Relaxed structures: Fm-3m Mg2Si(111) on R-3c LaAlO3(01-12)

5 cells of Mg2Si(111) on 3 of LaAlO3(01-12), with [1-21] along [2-201]; the film is strained by +1.5% and −2.4% in the plane and +0.4% along its normal. The learned potential PET-MAD placed the film on the substrate, for up to three pairs of terminations. DFT then relaxed up to 6 Å on each side of the interface, with the rest of the substrate held and the rest of the film rigid, and the same atoms of each slab alone.

The interface (30 Al, 30 La, 70 Mg, 90 O and 35 Si atoms), relaxed in r2SCAN+rVV10:
255
Lattice="5.3394 5.3496 0 -10.6788 5.3496 0 0 0 57.6" pbc="T T F"
O -0.032 0.325 6.508
O -5.372 5.675 6.508
O -0.032 5.675 6.508
La -0.033 2.429 6.78
La -5.372 7.779 6.78
La -0.033 7.779 6.78
O -6.712 3.921 8.291
O -4.068 3.896 8.3
O -1.373 3.921 8.291
O 1.272 3.896 8.3
Al -5.38 5.266 8.3
Al -0.04 5.266 8.3
O -4.068 9.245 8.3
O -6.712 9.271 8.291
Al -5.38 10.616 8.3
O -1.364 1.41 8.544
O 1.316 1.389 8.541
O -4.024 6.739 8.541
O 1.316 6.739 8.541
O -6.704 6.76 8.544
O -1.364 6.76 8.544
Al -2.705 2.71 8.625
Al 2.634 2.71 8.625
Al -2.706 8.059 8.625
La -8.055 5.379 10.24
La -2.716 5.379 10.24
La 2.624 5.379 10.24
O -5.37 5.194 10.272
O -0.031 5.194 10.272
O -5.37 10.543 10.272
La -0.044 2.684 10.365
O -2.698 2.849 10.393
O 2.642 2.849 10.393
La -5.383 8.033 10.365
La -0.044 8.033 10.365
O -2.698 8.198 10.393
O -1.441 1.262 12.113
O 1.229 1.413 12.113
O -6.78 6.612 12.113
O -1.441 6.612 12.113
O -4.111 6.762 12.113
O 1.229 6.762 12.113
Al -2.7 2.675 12.219
Al 2.639 2.675 12.219
Al -5.37 5.35 12.219
Al -0.031 5.35 12.219
Al 5.309 5.35 12.219
Al -2.7 8.024 12.219
O -6.629 3.937 12.326
O -1.29 3.937 12.326
O -3.96 4.087 12.326
O 1.38 4.087 12.326
O -6.629 9.287 12.326
O -3.96 9.437 12.326
O -0.025 0.15 14.109
O -2.695 2.524 14.109
La -0.025 2.675 14.109
La -8.035 5.35 14.109
La -2.695 5.35 14.109
La 2.644 5.35 14.109
O -5.365 5.5 14.109
O -0.025 5.5 14.109
O -8.035 7.874 14.109
O -2.695 7.874 14.109
La -5.365 8.024 14.109
La -0.025 8.024 14.109
O -4.1 3.937 15.892
O 1.239 3.937 15.892
O -6.77 4.087 15.892
O -1.431 4.087 15.892
O 3.909 4.087 15.892
O -4.1 9.287 15.892
Al -2.69 2.675 15.999
Al 2.649 2.675 15.999
Al -5.36 5.35 15.999
Al -0.02 5.35 15.999
Al 5.319 5.35 15.999
Al -2.69 8.024 15.999
O -1.28 1.413 16.105
O -9.289 6.612 16.105
O -3.95 6.612 16.105
O 1.39 6.612 16.105
O -6.619 6.762 16.105
O -1.28 6.762 16.105
La -0.015 2.675 17.888
O -2.685 2.825 17.888
O 2.654 2.825 17.888
O -5.355 5.199 17.888
O -0.015 5.199 17.888
La -8.024 5.35 17.888
La -2.685 5.35 17.888
La 2.654 5.35 17.888
La -5.355 8.024 17.888
La -0.015 8.024 17.888
O -2.685 8.175 17.888
O -5.355 10.549 17.888
O -1.42 1.262 19.671
O 1.249 1.413 19.671
O -6.76 6.612 19.671
O -1.42 6.612 19.671
O -4.09 6.762 19.671
O 1.249 6.762 19.671
Al -2.686 2.672 19.762
Al 2.657 2.682 19.752
Al -5.348 5.347 19.786
Al -0.013 5.36 19.795
Al 5.326 5.353 19.789
Al -2.668 8.024 19.757
O -6.606 3.945 19.872
O -1.277 3.947 19.909
O -3.936 4.094 19.9
O 1.387 4.1 19.9
O -6.614 9.299 19.869
O -3.937 9.439 19.906
O -2.718 2.489 21.624
La -0.004 2.676 21.635
O -8.021 7.902 21.595
O -2.616 7.86 21.611
La -5.327 8.026 21.612
O -0.028 0.14 21.715
La -5.338 2.68 21.652
O -5.352 5.481 21.708
La -8.002 5.349 21.75
La -2.664 5.335 21.768
La 2.668 5.33 21.769
O -0.013 5.532 21.756
Al -2.693 2.647 23.399
Al 2.666 2.674 23.366
O -1.366 3.943 23.422
Al -2.649 8.018 23.388
O -3.996 9.296 23.404
O -6.675 3.996 23.495
O -4.02 3.977 23.508
O 1.327 3.957 23.494
O -6.677 9.315 23.492
O 1.338 1.416 23.631
Al -5.348 5.427 23.637
O -6.666 6.802 23.61
O -3.999 6.777 23.607
O -1.33 1.407 23.681
Al -10.652 5.344 23.659
Al -0.015 5.396 23.734
O -1.314 6.828 23.801
O 1.311 6.798 23.785
La -0.018 2.653 25.187
La -5.338 8.074 25.179
La -5.325 2.954 25.288
O -0.142 4.976 25.509
O -5.363 5.331 25.484
O -5.201 10.454 25.481
Mg -1.115 5.576 27.012
Mg -9.926 4.983 27.302
Mg -5.645 5.573 27.383
Mg 1.959 3.684 27.893
Mg -2.451 2.475 28.013
Si -7.486 3.88 28.169
Si -6.263 8.203 28.288
Si -3.185 4.895 28.428
Si 0.088 1.936 28.457
Si 1.132 6.055 28.502
Mg -3.755 7.434 29.165
Mg -5.129 3.104 29.27
Mg -8.049 6.347 29.273
Mg 3.779 5.335 29.396
Mg -0.65 4.333 29.551
Mg -7.442 3.913 31.066
Mg -6.287 8.168 31.097
Mg 0.128 1.818 31.203
Mg -3.163 4.962 31.162
Mg 1.195 6.102 31.203
Si -3.834 7.469 32.036
Si -4.939 3.21 32.072
Si 3.671 5.337 32.086
Si -8.092 6.407 32.054
Si -0.625 4.29 32.16
Mg -2.413 2.483 32.999
Mg 1.858 3.553 32.999
Mg -5.617 5.693 32.999
Mg -1.345 6.763 32.999
Mg -4.549 9.973 32.999
Mg -4.893 3.211 34.824
Mg -0.621 4.281 34.824
Mg 3.651 5.351 34.824
Mg -8.096 6.421 34.824
Mg -3.825 7.49 34.824
Si -2.408 2.49 35.745
Si 1.864 3.56 35.745
Si -5.611 5.7 35.745
Si -1.34 6.77 35.745
Si -4.543 9.98 35.745
Mg 0.078 1.77 36.665
Mg -7.397 3.91 36.665
Mg -3.125 4.98 36.665
Mg 1.146 6.05 36.665
Mg -6.329 8.19 36.665
Mg -2.401 2.498 38.489
Mg 1.871 3.568 38.489
Mg -5.605 5.707 38.489
Mg -1.333 6.777 38.489
Mg -4.537 9.987 38.489
Si 0.084 1.777 39.411
Si -7.391 3.917 39.411
Si -3.12 4.987 39.411
Si 1.152 6.057 39.411
Si -6.323 8.197 39.411
Mg -4.905 3.197 40.33
Mg -0.633 4.267 40.33
Mg 3.638 5.337 40.33
Mg -8.109 6.406 40.33
Mg -3.837 7.476 40.33
Mg 0.091 1.784 42.155
Mg -7.384 3.924 42.155
Mg -3.113 4.994 42.155
Mg 1.159 6.064 42.155
Mg -6.316 8.204 42.155
Si -4.899 3.204 43.076
Si -0.628 4.274 43.076
Si 3.644 5.344 43.076
Si -8.103 6.413 43.076
Si -3.832 7.483 43.076
Mg -2.413 2.483 43.996
Mg 1.858 3.553 43.996
Mg -5.617 5.693 43.996
Mg -1.345 6.763 43.996
Mg -4.549 9.973 43.996
Mg -4.893 3.211 45.82
Mg -0.621 4.281 45.82
Mg 3.651 5.351 45.82
Mg -8.096 6.421 45.82
Mg -3.825 7.49 45.82
Si -2.409 2.489 46.722
Si 1.863 3.559 46.722
Si -5.612 5.699 46.722
Si -1.341 6.769 46.722
Si -4.544 9.979 46.722
Mg 0.077 1.77 47.66
Mg -7.398 3.91 47.66
Mg -3.127 4.98 47.66
Mg 1.145 6.049 47.66
Mg -6.33 8.189 47.66
Mg -2.4 2.503 49.437
Mg 1.871 3.572 49.437
Mg -5.604 5.712 49.437
Mg -1.332 6.782 49.437
Mg -4.536 9.992 49.437
Si 0.094 1.79 50.434
Si -7.381 3.93 50.434
Si -3.11 5 50.434
Si 1.162 6.07 50.434
Si -6.313 8.21 50.434
Mg -4.896 3.209 51.127
Mg -0.625 4.279 51.127
Mg 3.647 5.349 51.127
Mg -8.1 6.419 51.127
Mg -3.828 7.489 51.127

The strained slab of Fm-3m Mg2Si(111) alone (70 Mg and 35 Si atoms), relaxed in r2SCAN+rVV10:
105
Lattice="5.3394 5.3496 0 -10.6788 5.3496 0 0 0 38.4" pbc="T T F"
Mg -2.383 2.529 7.471
Mg 1.888 3.599 7.471
Mg -5.587 5.739 7.471
Mg -1.315 6.808 7.471
Mg -4.519 10.018 7.471
Si 0.103 1.809 8.164
Si -7.373 3.948 8.164
Si -3.101 5.018 8.164
Si 1.171 6.088 8.164
Si -6.305 8.228 8.164
Mg -4.88 3.236 9.151
Mg -0.609 4.306 9.151
Mg 3.663 5.376 9.151
Mg -8.084 6.445 9.151
Mg -3.813 7.515 9.151
Mg 0.119 1.828 10.945
Mg -7.356 3.968 10.945
Mg -3.084 5.038 10.945
Mg 1.187 6.108 10.945
Mg -6.288 8.248 10.945
Si -4.872 3.247 11.878
Si -0.6 4.317 11.878
Si 3.671 5.386 11.878
Si -8.075 6.456 11.878
Si -3.804 7.526 11.878
Mg -2.387 2.526 12.794
Mg 1.885 3.595 12.794
Mg -5.591 5.735 12.794
Mg -1.319 6.805 12.794
Mg -4.523 10.015 12.794
Mg -4.866 3.253 14.618
Mg -0.595 4.323 14.618
Mg 3.677 5.393 14.618
Mg -8.07 6.463 14.618
Mg -3.798 7.533 14.618
Si -2.381 2.533 15.539
Si 1.89 3.602 15.539
Si -5.585 5.742 15.539
Si -1.314 6.812 15.539
Si -4.517 10.022 15.539
Mg 0.105 1.812 16.459
Mg -7.37 3.952 16.459
Mg -3.099 5.022 16.459
Mg 1.173 6.092 16.459
Mg -6.303 8.232 16.459
Mg -2.375 2.54 18.283
Mg 1.897 3.61 18.283
Mg -5.578 5.749 18.283
Mg -1.307 6.819 18.283
Mg -4.51 10.029 18.283
Si 0.11 1.819 19.205
Si -7.365 3.959 19.205
Si -3.093 5.029 19.205
Si 1.178 6.099 19.205
Si -6.297 8.239 19.205
Mg -4.879 3.239 20.125
Mg -0.607 4.309 20.125
Mg 3.664 5.379 20.125
Mg -8.082 6.449 20.125
Mg -3.811 7.518 20.125
Mg 0.117 1.826 21.949
Mg -7.358 3.966 21.949
Mg -3.086 5.036 21.949
Mg 1.185 6.106 21.949
Mg -6.29 8.246 21.949
Si -4.873 3.246 22.87
Si -0.602 4.316 22.87
Si 3.67 5.386 22.87
Si -8.077 6.456 22.87
Si -3.805 7.526 22.87
Mg -2.387 2.526 23.79
Mg 1.885 3.595 23.79
Mg -5.591 5.735 23.79
Mg -1.319 6.805 23.79
Mg -4.523 10.015 23.79
Mg -4.866 3.253 25.614
Mg -0.595 4.323 25.614
Mg 3.677 5.393 25.614
Mg -8.07 6.463 25.614
Mg -3.798 7.533 25.614
Si -2.382 2.531 26.516
Si 1.889 3.601 26.516
Si -5.586 5.741 26.516
Si -1.314 6.811 26.516
Si -4.518 10.021 26.516
Mg 0.103 1.812 27.455
Mg -7.372 3.952 27.455
Mg -3.1 5.022 27.455
Mg 1.171 6.091 27.455
Mg -6.304 8.231 27.455
Mg -2.374 2.545 29.231
Mg 1.898 3.615 29.231
Mg -5.578 5.754 29.231
Mg -1.306 6.824 29.231
Mg -4.51 10.034 29.231
Si 0.12 1.832 30.228
Si -7.355 3.972 30.228
Si -3.083 5.042 30.228
Si 1.188 6.112 30.228
Si -6.287 8.252 30.228
Mg -4.87 3.252 30.921
Mg -0.599 4.322 30.921
Mg 3.673 5.391 30.921
Mg -8.074 6.461 30.921
Mg -3.802 7.531 30.921
